Relaxed structures: HgIn4As4Se

In HgIn4As4Se, every Se atom was replaced by S or Te. Each began in the structure of HgIn4As4Se, and the atoms and the lattice relaxed within its symmetry.

HgIn4As4Se (R3m), relaxed in SOGGA (VASP):
{"group": "R3m", "cell": {"a": 4.297, "c": 52.679}, "sites": [["As", "3a", 0, 0, 0.0483], ["As", "3a", 0, 0, 0.2474], ["As", "3a", 0, 0, 0.4479], ["As", "3a", 0, 0, 0.8477], ["Hg", "3a", 0, 0, 0.9997], ["In", "3a", 0, 0, 0.1974], ["In", "3a", 0, 0, 0.3978], ["In", "3a", 0, 0, 0.5969], ["In", "3a", 0, 0, 0.7976], ["Se", "3a", 0, 0, 0.6463]]}

HgIn4As4S (R3m), relaxed in PBEsol (VASP):
{"group": "R3m", "cell": {"a": 4.29, "c": 52.274}, "sites": [["As", "3a", 0, 0, 0.1518], ["As", "3a", 0, 0, 0.5526], ["As", "3a", 0, 0, 0.7511], ["As", "3a", 0, 0, 0.9531], ["Hg", "3a", 0, 0, 0.0023], ["In", "3a", 0, 0, 0.2024], ["In", "3a", 0, 0, 0.4013], ["In", "3a", 0, 0, 0.6032], ["In", "3a", 0, 0, 0.8016], ["S", "3a", 0, 0, 0.3536]]}

HgIn4As4S (R3m), relaxed in SOGGA (VASP):
{"group": "R3m", "cell": {"a": 4.273, "c": 52.066}, "sites": [["As", "3a", 0, 0, 0.1518], ["As", "3a", 0, 0, 0.5526], ["As", "3a", 0, 0, 0.7511], ["As", "3a", 0, 0, 0.9532], ["Hg", "3a", 0, 0, 0.0024], ["In", "3a", 0, 0, 0.2024], ["In", "3a", 0, 0, 0.4012], ["In", "3a", 0, 0, 0.6032], ["In", "3a", 0, 0, 0.8016], ["S", "3a", 0, 0, 0.3535]]}

HgIn4As4Te (R3m), relaxed in PBEsol (VASP):
{"group": "R3m", "cell": {"a": 4.351, "c": 53.864}, "sites": [["As", "3a", 0, 0, 0.0505], ["As", "3a", 0, 0, 0.2451], ["As", "3a", 0, 0, 0.4486], ["As", "3a", 0, 0, 0.8468], ["Hg", "3a", 0, 0, 0.003], ["In", "3a", 0, 0, 0.1959], ["In", "3a", 0, 0, 0.3993], ["In", "3a", 0, 0, 0.594], ["In", "3a", 0, 0, 0.7976], ["Te", "3a", 0, 0, 0.6461]]}

HgIn4As4Te (R3m), relaxed in SOGGA (VASP):
{"group": "R3m", "cell": {"a": 4.333, "c": 53.651}, "sites": [["As", "3a", 0, 0, 0.1532], ["As", "3a", 0, 0, 0.5514], ["As", "3a", 0, 0, 0.7549], ["As", "3a", 0, 0, 0.9495], ["Hg", "3a", 0, 0, 0.997], ["In", "3a", 0, 0, 0.2024], ["In", "3a", 0, 0, 0.406], ["In", "3a", 0, 0, 0.6007], ["In", "3a", 0, 0, 0.8041], ["Te", "3a", 0, 0, 0.3538]]}

HgIn4As4S (R3m), held on the lattice of HgIn4As4Se, relaxed in r2SCAN (VASP):
{"group": "R3m", "cell": {"a": 4.328, "c": 53.16}, "sites": [["As", "3a", 0, 0, 0.0472], ["As", "3a", 0, 0, 0.2486], ["As", "3a", 0, 0, 0.4474], ["As", "3a", 0, 0, 0.848], ["Hg", "3a", 0, 0, 0.9984], ["In", "3a", 0, 0, 0.1983], ["In", "3a", 0, 0, 0.3971], ["In", "3a", 0, 0, 0.5985], ["In", "3a", 0, 0, 0.7977], ["S", "3a", 0, 0, 0.6457]]}

HgIn4As4S (R3m), held on the lattice of HgIn4As4Se, relaxed in PBEsol (VASP):
{"group": "R3m", "cell": {"a": 4.314, "c": 52.881}, "sites": [["As", "3a", 0, 0, 0.1519], ["As", "3a", 0, 0, 0.5527], ["As", "3a", 0, 0, 0.7512], ["As", "3a", 0, 0, 0.9532], ["Hg", "3a", 0, 0, 0.0021], ["In", "3a", 0, 0, 0.2023], ["In", "3a", 0, 0, 0.4012], ["In", "3a", 0, 0, 0.6031], ["In", "3a", 0, 0, 0.8015], ["S", "3a", 0, 0, 0.3538]]}

HgIn4As4S (R3m), held on the lattice of HgIn4As4Se, relaxed in SOGGA (VASP):
{"group": "R3m", "cell": {"a": 4.297, "c": 52.678}, "sites": [["As", "3a", 0, 0, 0.1519], ["As", "3a", 0, 0, 0.5527], ["As", "3a", 0, 0, 0.7512], ["As", "3a", 0, 0, 0.9532], ["Hg", "3a", 0, 0, 0.0022], ["In", "3a", 0, 0, 0.2023], ["In", "3a", 0, 0, 0.4012], ["In", "3a", 0, 0, 0.6032], ["In", "3a", 0, 0, 0.8015], ["S", "3a", 0, 0, 0.3537]]}
